Relaxed structures: Pm-3m NiAl(110) on R-3m NaScO2(10-14)

7 cells of NiAl(110) on 4 of NaScO2(10-14), with [1-12] along [3-2-1-1]; the film is strained by +4.5% and −3.3% in the plane and +0.6% along its normal. The learned potential PET-MAD placed the film on the substrate, for up to three pairs of terminations. DFT then relaxed up to 6 Å on each side of the interface, with the rest of the substrate held and the rest of the film rigid, and the same atoms of each slab alone.

The interface (42 Al, 32 Na, 42 Ni, 64 O and 32 Sc atoms), relaxed in r2SCAN+rVV10:
212
Lattice="3.155 6.4756 0 -9.465 6.4756 0 0 0 43.2" pbc="T T F"
Na -1.577 2.211 7.204
O -3.157 4.053 7.241
O -0.002 4.053 7.241
Na -7.887 8.687 7.204
Na -4.732 8.687 7.204
Na -1.577 8.687 7.204
O -6.312 10.529 7.241
O -3.157 10.529 7.241
Sc -4.734 5.35 7.434
Sc -1.579 5.35 7.434
Sc 1.576 5.35 7.434
Sc -4.734 11.825 7.434
O 0.001 0.351 7.462
O -6.309 6.827 7.462
O -3.154 6.827 7.462
O 0.001 6.827 7.462
O -7.888 5.541 9.459
O -4.733 5.541 9.459
O -1.578 5.541 9.459
O 1.577 5.541 9.459
Sc -0.001 0.523 9.553
Na -3.156 3.714 9.591
Na -0.001 3.714 9.591
Sc -6.311 6.999 9.553
Sc -3.156 6.999 9.553
Sc -0.001 6.999 9.553
Na -6.311 10.19 9.591
Na -3.156 10.19 9.591
O -1.577 1.916 9.711
O -7.887 8.392 9.711
O -4.732 8.392 9.711
O -1.577 8.392 9.711
O 0 0.598 11.696
O -6.31 7.073 11.696
O -3.155 7.073 11.696
O 0 7.073 11.696
Sc -1.577 2.028 11.824
Na -4.732 5.265 11.824
Na -1.577 5.265 11.824
Na 1.577 5.265 11.824
Sc -7.888 8.503 11.824
Sc -4.732 8.503 11.824
Sc -1.577 8.503 11.824
Na -4.732 11.741 11.824
O -3.155 3.458 11.953
O 0 3.458 11.953
O -6.31 9.933 11.953
O -3.155 9.933 11.953
O -1.577 2.135 13.955
O -7.887 8.61 13.955
O -4.732 8.61 13.955
O -1.577 8.61 13.955
Na 0 0.327 14.083
Sc -3.155 3.565 14.083
Sc 0 3.565 14.083
Na -6.31 6.803 14.083
Na -3.155 6.802 14.083
Na 0 6.803 14.083
Sc -6.31 10.04 14.083
Sc -3.155 10.04 14.083
O -4.732 4.995 14.212
O -1.577 4.995 14.212
O 1.577 4.995 14.212
O -4.732 11.47 14.212
O -3.155 3.672 16.214
O 0 3.672 16.214
O -6.31 10.147 16.214
O -3.155 10.147 16.214
Na -1.577 1.864 16.342
Sc -4.732 5.102 16.342
Sc -1.577 5.102 16.342
Sc 1.577 5.102 16.342
Na -7.888 8.34 16.342
Na -4.732 8.34 16.342
Na -1.577 8.34 16.342
Sc -4.732 11.577 16.342
O 0 0.056 16.471
O -6.31 6.532 16.471
O -3.155 6.532 16.471
O 0 6.532 16.471
O -4.732 5.209 18.473
O -1.577 5.209 18.473
O 1.577 5.209 18.473
O -4.732 11.685 18.473
Sc 0.003 0.147 18.616
Na -3.146 3.387 18.566
Na 0.013 3.385 18.619
Sc -6.31 6.638 18.614
Sc -3.161 6.646 18.584
Sc 0.004 6.632 18.584
Na -6.322 9.877 18.627
Na -3.164 9.876 18.583
O -1.552 1.568 18.714
O -4.758 8.071 18.724
O -1.578 8.055 18.678
O -7.886 8.057 18.814
O -0.003 6.726 20.688
O -6.306 6.754 20.75
O -3.165 6.771 20.68
O 0.012 0.231 20.769
Sc -1.583 1.663 20.846
Na -4.718 4.939 20.765
Na -1.577 4.923 20.778
Sc -1.575 8.167 20.79
O -3.142 3.098 20.88
Na 1.55 4.903 20.927
Sc -7.882 8.127 20.932
Sc -4.726 8.191 20.866
O -3.176 9.622 20.944
Na -4.726 11.421 20.921
O 0.055 3.06 21.068
O -6.359 9.6 21.162
O -1.574 8.297 22.835
O -1.644 1.779 22.88
O -4.671 8.336 22.919
Sc -3.182 3.285 22.964
O -4.708 4.604 22.982
O -1.597 4.593 23
Sc -3.026 9.722 23.041
Na -3.103 6.449 23.078
Na -0.154 6.464 23.149
Sc -0.185 3.224 23.16
Na -6.077 6.431 23.174
Na 3 6.442 23.238
O -7.846 8.179 23.324
Sc -6.21 9.648 23.283
O 1.487 4.511 23.549
O -4.65 11.15 23.484
Al -7.887 7.997 25.258
Al -4.463 11.477 25.336
Al 1.33 4.471 25.42
Ni -5.238 4.265 25.941
Ni -1.564 7.996 25.936
Al -3.886 8.813 25.939
Ni -0.587 2.486 26.005
Al -2.895 3.373 26.014
Ni -1.058 5.2 25.969
Al -3.392 6.113 25.998
Ni -5.708 7.011 26.025
Al 0.752 7.14 25.953
Ni 3.018 6.251 26.06
Ni -6.135 9.704 26.058
Ni 1.377 2.888 27.819
Ni -7.652 6.599 27.816
Al -0.868 3.844 27.935
Al -5.41 5.64 27.924
Ni 0.944 5.644 27.893
Al -1.318 6.602 27.904
Al -1.804 9.365 27.91
Ni -4.069 10.307 27.89
Al -6.29 11.22 27.899
Al -0.43 1.076 27.968
Ni -2.678 1.992 27.995
Ni -3.142 4.747 27.999
Ni -3.592 7.502 27.999
Al -5.845 8.408 27.977
Ni -5.19 4.276 29.942
Al 1.151 4.268 29.922
Al -7.424 5.221 29.918
Ni -1.088 5.216 29.946
Ni 2.956 6.126 29.944
Al -7.867 7.979 29.909
Ni -1.552 7.982 29.938
Ni -6.074 9.838 29.945
Ni -0.634 2.441 29.955
Al -2.912 3.358 29.981
Al -3.358 6.132 29.98
Ni -5.627 7.046 29.958
Al 0.699 7.039 29.952
Al -3.812 8.925 29.954
Al -0.431 1.045 31.971
Ni -2.685 1.969 31.982
Ni 1.371 2.894 31.982
Al -0.882 3.82 31.971
Ni -3.136 4.744 31.982
Al -5.389 5.67 31.971
Ni 0.92 5.669 31.982
Ni -7.643 6.594 31.982
Al -1.333 6.595 31.971
Ni -3.587 7.519 31.982
Al -5.84 8.446 31.971
Al -1.783 9.371 31.971
Ni -4.037 10.294 31.982
Al -6.29 11.221 31.971
Ni -0.653 2.432 33.962
Al -2.907 3.358 34.011
Ni -5.16 4.282 33.962
Al 1.15 4.283 34.011
Al -7.414 5.208 34.011
Ni -1.103 5.207 33.962
Al -3.357 6.133 34.011
Ni 2.953 6.132 33.962
Ni -5.611 7.058 33.962
Al 0.699 7.058 34.011
Al -7.865 7.983 34.011
Ni -1.554 7.983 33.962
Al -3.808 8.908 34.011
Ni -6.061 9.833 33.962
Ni -2.68 1.97 35.948
Ni 1.377 2.895 35.948
Ni -3.13 4.746 35.948
Ni 0.926 5.671 35.948
Ni -7.638 6.596 35.948
Ni -3.581 7.521 35.948
Ni -4.032 10.296 35.948
Al -0.427 1.045 36.071
Al -0.878 3.82 36.071
Al -5.385 5.671 36.071
Al -1.329 6.596 36.071
Al -5.836 8.446 36.071
Al -1.779 9.371 36.071
Al -6.287 11.221 36.071

The strained slab of Pm-3m NiAl(110) alone (42 Al and 42 Ni atoms), relaxed in r2SCAN+rVV10:
84
Lattice="3.155 6.4756 0 -9.465 6.4756 0 0 0 24" pbc="T T F"
Al -2.909 3.366 6.874
Al 1.147 4.291 6.874
Al -7.416 5.216 6.874
Al -3.36 6.141 6.874
Al 0.697 7.066 6.874
Al -7.867 7.992 6.874
Al -3.81 8.917 6.874
Ni -0.655 2.441 7.035
Ni -5.162 4.291 7.035
Ni -1.106 5.216 7.035
Ni 2.95 6.141 7.035
Ni -5.613 7.066 7.035
Ni -1.557 7.992 7.035
Ni -6.064 9.842 7.035
Al -0.43 1.053 8.955
Ni -2.683 1.978 8.976
Ni 1.373 2.903 8.976
Al -0.881 3.829 8.955
Ni -3.134 4.754 8.976
Al -5.388 5.679 8.955
Ni 0.922 5.679 8.976
Ni -7.641 6.604 8.976
Al -1.331 6.604 8.955
Ni -3.585 7.529 8.976
Al -5.838 8.454 8.955
Al -1.782 9.379 8.955
Ni -4.036 10.304 8.976
Al -6.289 11.229 8.955
Ni -0.655 2.441 10.979
Al -2.909 3.366 10.989
Ni -5.162 4.291 10.979
Al 1.148 4.291 10.989
Al -7.416 5.216 10.989
Ni -1.106 5.216 10.979
Al -3.359 6.141 10.989
Ni 2.951 6.141 10.979
Ni -5.613 7.066 10.979
Al 0.697 7.066 10.989
Al -7.866 7.991 10.989
Ni -1.556 7.991 10.979
Al -3.81 8.916 10.989
Ni -6.064 9.842 10.979
Al -0.43 1.054 13.008
Ni -2.684 1.978 13.018
Ni 1.372 2.902 13.018
Al -0.88 3.829 13.008
Ni -3.135 4.753 13.018
Al -5.388 5.679 13.008
Ni 0.922 5.678 13.018
Ni -7.642 6.603 13.018
Al -1.331 6.604 13.008
Ni -3.585 7.528 13.018
Al -5.838 8.454 13.008
Al -1.782 9.379 13.008
Ni -4.036 10.303 13.018
Al -6.289 11.229 13.008
Ni -0.651 2.441 14.998
Al -2.905 3.366 15.048
Ni -5.159 4.291 14.998
Al 1.151 4.292 15.048
Al -7.412 5.217 15.048
Ni -1.102 5.216 14.998
Al -3.356 6.142 15.048
Ni 2.954 6.141 14.998
Ni -5.609 7.066 14.998
Al 0.7 7.067 15.048
Al -7.863 7.992 15.048
Ni -1.553 7.991 14.998
Al -3.807 8.917 15.048
Ni -6.06 9.842 14.998
Ni -2.678 1.979 16.984
Ni 1.378 2.904 16.984
Ni -3.129 4.754 16.984
Ni 0.927 5.679 16.984
Ni -7.636 6.604 16.984
Ni -3.58 7.529 16.984
Ni -4.03 10.305 16.984
Al -0.426 1.054 17.108
Al -0.877 3.829 17.108
Al -5.384 5.679 17.108
Al -1.327 6.604 17.108
Al -5.834 8.454 17.108
Al -1.778 9.38 17.108
Al -6.285 11.23 17.108
